Relaxed crystal structures

Tm(SeO3)Cl (Pnma), relaxed in r2SCAN:
{"group": "Pnma", "cell": {"a": 7.23, "b": 6.829, "c": 8.671}, "sites": [["Tm", "4c", 0.1, 0.25, 0.0386], ["Se", "4c", 0.2104, 0.25, 0.6335], ["Cl", "4c", 0.4313, 0.25, 0.1861], ["O", "4c", 0.2497, 0.25, 0.8235], ["O", "8d", 0.139, 0.5715, 0.0695]]}

YOCl (P4/nmm), relaxed in r2SCAN:
{"group": "P4/nmm", "origin": 2, "cell": {"a": 3.889, "c": 6.715}, "sites": [["Y", "2c", 0.25, 0.25, 0.1661], ["Cl", "2c", 0.25, 0.25, 0.6304], ["O", "2a", 0.75, 0.25, 0]]}

AlOCl (Pmmn), relaxed in r2SCAN:
{"group": "Pmmn", "origin": 2, "cell": {"a": 3.62, "b": 3.148, "c": 8.085}, "sites": [["Al", "2b", 0.25, 0.75, 0.1016], ["O", "2a", 0.25, 0.25, 0.9525], ["Cl", "2a", 0.25, 0.25, 0.3088]]}

LaOCl (P4/nmm), relaxed in r2SCAN:
{"group": "P4/nmm", "origin": 2, "cell": {"a": 4.118, "c": 6.95}, "sites": [["La", "2c", 0.25, 0.25, 0.1744], ["Cl", "2c", 0.25, 0.25, 0.6315], ["O", "2a", 0.75, 0.25, 0]]}

AcOCl (P4/nmm), relaxed in r2SCAN:
{"group": "P4/nmm", "origin": 2, "cell": {"a": 4.258, "c": 7.139}, "sites": [["Ac", "2c", 0.25, 0.25, 0.1775], ["Cl", "2c", 0.25, 0.25, 0.632], ["O", "2a", 0.75, 0.25, 0]]}

LuOCl (P4/nmm), relaxed in r2SCAN:
{"group": "P4/nmm", "origin": 2, "cell": {"a": 3.775, "c": 6.882}, "sites": [["Lu", "2c", 0.25, 0.25, 0.1608], ["Cl", "2c", 0.25, 0.25, 0.6379], ["O", "2a", 0.75, 0.25, 0]]}

Mg4O3Cl2 (P-3m1), relaxed in r2SCAN:
{"group": "P-3m1", "cell": {"a": 3.154, "c": 13.636}, "sites": [["O", "1a", 0, 0, 0], ["Mg", "2d", "1/3", "2/3", 0.0872], ["O", "2d", "2/3", "1/3", 0.1744], ["Mg", "2c", 0, 0, 0.2623], ["Cl", "2d", "1/3", "2/3", 0.3745]]}

Al2(SeO3)3 (P63/m), relaxed in r2SCAN:
{"group": "P6_3/m", "cell": {"a": 7.748, "c": 7.119}, "sites": [["Al", "4f", "1/3", "2/3", 0.0562], ["Se", "6h", 0.727, 0.6882, 0.25], ["O", "6h", 0.4698, 0.5963, 0.25], ["O", "12i", 0.755, 0.5715, 0.0645]]}

Si(SeO3)2 (Pa-3), relaxed in r2SCAN:
{"group": "Pa-3", "cell": {"a": 7.593}, "sites": [["Si", "4a", 0, 0, 0], ["Se", "8c", 0.3246, 0.3246, 0.3246], ["O", "24d", 0.2308, 0.4677, 0.4716]]}

Hf(SeO3)2 (Pa-3), relaxed in r2SCAN:
{"group": "Pa-3", "cell": {"a": 8.592}, "sites": [["Hf", "4a", 0, 0, 0], ["Se", "8c", 0.3084, 0.3084, 0.3084], ["O", "24d", 0.2207, 0.4231, 0.4428]]}

Si2O3Cl2 (P321), relaxed in BEEF-vdW:
{"group": "P321", "cell": {"a": 5.032, "c": 7.661}, "sites": [["Si", "2d", "1/3", "2/3", 0.0706], ["Cl", "2d", "1/3", "2/3", 0.336], ["O", "3e", 0.4044, 0, 0]]}

NaClO3 (P213), relaxed in r2SCAN:
{"group": "P2_13", "cell": {"a": 6.539}, "sites": [["Na", "4a", 0.0693, 0.0693, 0.0693], ["Cl", "4a", 0.4151, 0.4151, 0.4151], ["O", "12b", 0.3005, 0.5935, 0.5006]]}
